Relaxed crystal structures

RbTlMn3Te4 (Pbam), relaxed in r2SCAN+rVV10:
{"group": "Pbam", "cell": {"a": 6.22, "b": 12.37, "c": 14.816}, "sites": [["Tl", "4g", 0.2531, 0.1333, 0], ["Rb", "4h", 0.7424, 0.6252, 0.5], ["Mn", "4f", 0, 0.5, 0.2446], ["Mn", "8i", -0.0006, 0.246, 0.2457], ["Te", "8i", 0.2407, 0.3719, 0.1355], ["Te", "8i", 0.2419, 0.6266, 0.3542]]}

Mn2SnTe4 (Pnma), relaxed in r2SCAN+rVV10:
{"group": "Pnma", "cell": {"a": 14.5, "b": 8.381, "c": 6.986}, "sites": [["Mn", "4a", 0, 0, 0], ["Mn", "4c", 0.2347, 0.25, 0.4954], ["Sn", "4c", 0.4141, 0.25, 0.0841], ["Te", "4c", 0.4088, 0.25, 0.691], ["Te", "4c", 0.5846, 0.25, 0.2621], ["Te", "8d", 0.3294, -0.0051, 0.2647]]}

TlAgMn3Te4 (Ima2), relaxed in r2SCAN+rVV10:
{"group": "Ima2", "cell": {"a": 14.896, "b": 6.142, "c": 12.239}, "sites": [["Tl", "4b", 0.25, 0.769, 0.125], ["Ag", "4a", 0, 0, 0.0014], ["Mn", "4a", 0, 0, 0.5007], ["Mn", "4a", 0, 0, 0.2481], ["Mn", "4a", 0, 0, 0.7578], ["Te", "8c", 0.8852, 0.2347, 0.3709], ["Te", "8c", 0.8865, 0.7657, 0.6322]]}

TlMn2InTe4 (Ima2), relaxed in r2SCAN+rVV10:
{"group": "Ima2", "cell": {"a": 14.908, "b": 6.058, "c": 12.624}, "sites": [["Tl", "4b", 0.25, 0.7537, 0.125], ["In", "4a", 0, 0, 0.4977], ["Mn", "4a", 0, 0, 0.2426], ["Mn", "4a", 0, 0, 0.7644], ["Te", "8c", 0.884, 0.2401, 0.3675], ["Te", "8c", 0.8873, 0.763, 0.6335]]}

TlMn3AuTe4 (Ima2), relaxed in r2SCAN+rVV10:
{"group": "Ima2", "cell": {"a": 15.012, "b": 6.077, "c": 12.032}, "sites": [["Tl", "4b", 0.25, 0.7762, 0.125], ["Au", "4a", 0, 0, 0.0075], ["Mn", "4a", 0, 0, 0.5049], ["Mn", "4a", 0, 0, 0.25], ["Mn", "4a", 0, 0, 0.7647], ["Te", "8c", 0.8842, 0.2342, 0.3753], ["Te", "8c", 0.8851, 0.7671, 0.6365]]}

CsMn3AuTe4 (Ima2), relaxed in r2SCAN+rVV10:
{"group": "Ima2", "cell": {"a": 16.164, "b": 6.171, "c": 12.221}, "sites": [["Cs", "4b", 0.25, 0.7707, 0.125], ["Au", "4a", 0, 0, 0.0096], ["Mn", "4a", 0, 0, 0.5079], ["Mn", "4a", 0, 0, 0.2521], ["Mn", "4a", 0, 0, 0.7662], ["Te", "8c", 0.8951, 0.2345, 0.3781], ["Te", "8c", 0.8953, 0.7661, 0.6389]]}

CsTlAg2Mn6Te8 (Pmc21), relaxed in r2SCAN+rVV10:
{"group": "Pmc2_1", "cell": {"a": 15.477, "b": 6.184, "c": 12.342}, "sites": [["Tl", "2a", 0, 0.5174, 0.1266], ["Cs", "2b", 0.5, 0.9807, 0.1188], ["Ag", "4c", 0.2403, 0.7509, 0.001], ["Mn", "4c", 0.2393, 0.7513, 0.5005], ["Mn", "4c", 0.2394, 0.7493, 0.2477], ["Mn", "4c", 0.2393, 0.7512, 0.7574], ["Te", "4c", 0.3488, 0.9835, 0.3703], ["Te", "4c", 0.3472, 0.5163, 0.6321], ["Te", "4c", 0.1303, 0.5143, 0.3712], ["Te", "4c", 0.1308, 0.9854, 0.6319]]}

Rb2Tl2HgMn5Te8 (P21212), relaxed in r2SCAN+rVV10:
{"group": "P2_12_12", "cell": {"a": 6.227, "b": 12.493, "c": 14.869}, "sites": [["Tl", "4c", 0.2563, 0.1314, -0.0037], ["Rb", "4c", 0.7462, 0.6224, 0.4963], ["Hg", "2b", 0, 0.5, 0.2426], ["Mn", "2b", 0, 0.5, 0.7538], ["Mn", "4c", -0.0007, 0.2402, 0.2458], ["Mn", "4c", -0.0008, 0.251, 0.754], ["Te", "4c", 0.2488, 0.362, 0.1318], ["Te", "4c", 0.2495, 0.6345, 0.3563], ["Te", "4c", 0.2393, 0.3747, 0.8642], ["Te", "4c", 0.2414, 0.6253, 0.644]]}

Rb2Tl2HgMn5Te8 (Pccm), relaxed in r2SCAN+rVV10:
{"group": "Pccm", "cell": {"a": 6.223, "b": 12.437, "c": 14.883}, "sites": [["Tl", "4q", 0.2391, 0.627, 0], ["Rb", "4q", 0.2413, 0.1223, 0], ["Hg", "2g", 0, 0.5, 0.25], ["Mn", "2f", 0.5, 0, 0.25], ["Mn", "4k", 0, 0.2486, 0.25], ["Mn", "4l", 0.5, 0.256, 0.25], ["Te", "8r", 0.2518, 0.3691, 0.1354], ["Te", "8r", 0.2591, 0.8702, 0.1419]]}

Rb2Tl2HgMn5Te8 (Pba2), relaxed in r2SCAN+rVV10:
{"group": "Pba2", "cell": {"a": 6.232, "b": 12.452, "c": 14.892}, "sites": [["Tl", "4c", 0.2574, 0.1314, 0.002], ["Rb", "4c", 0.7465, 0.6223, 0.5055], ["Hg", "2b", 0, 0.5, 0.2477], ["Mn", "2b", 0, 0.5, 0.7588], ["Mn", "4c", -0.0008, 0.2463, 0.2495], ["Mn", "4c", -0.0007, 0.2461, 0.7578], ["Te", "4c", 0.2501, 0.3655, 0.1344], ["Te", "4c", 0.2513, 0.6327, 0.3623], ["Te", "4c", 0.2406, 0.3717, 0.8669], ["Te", "4c", 0.2421, 0.627, 0.6502]]}
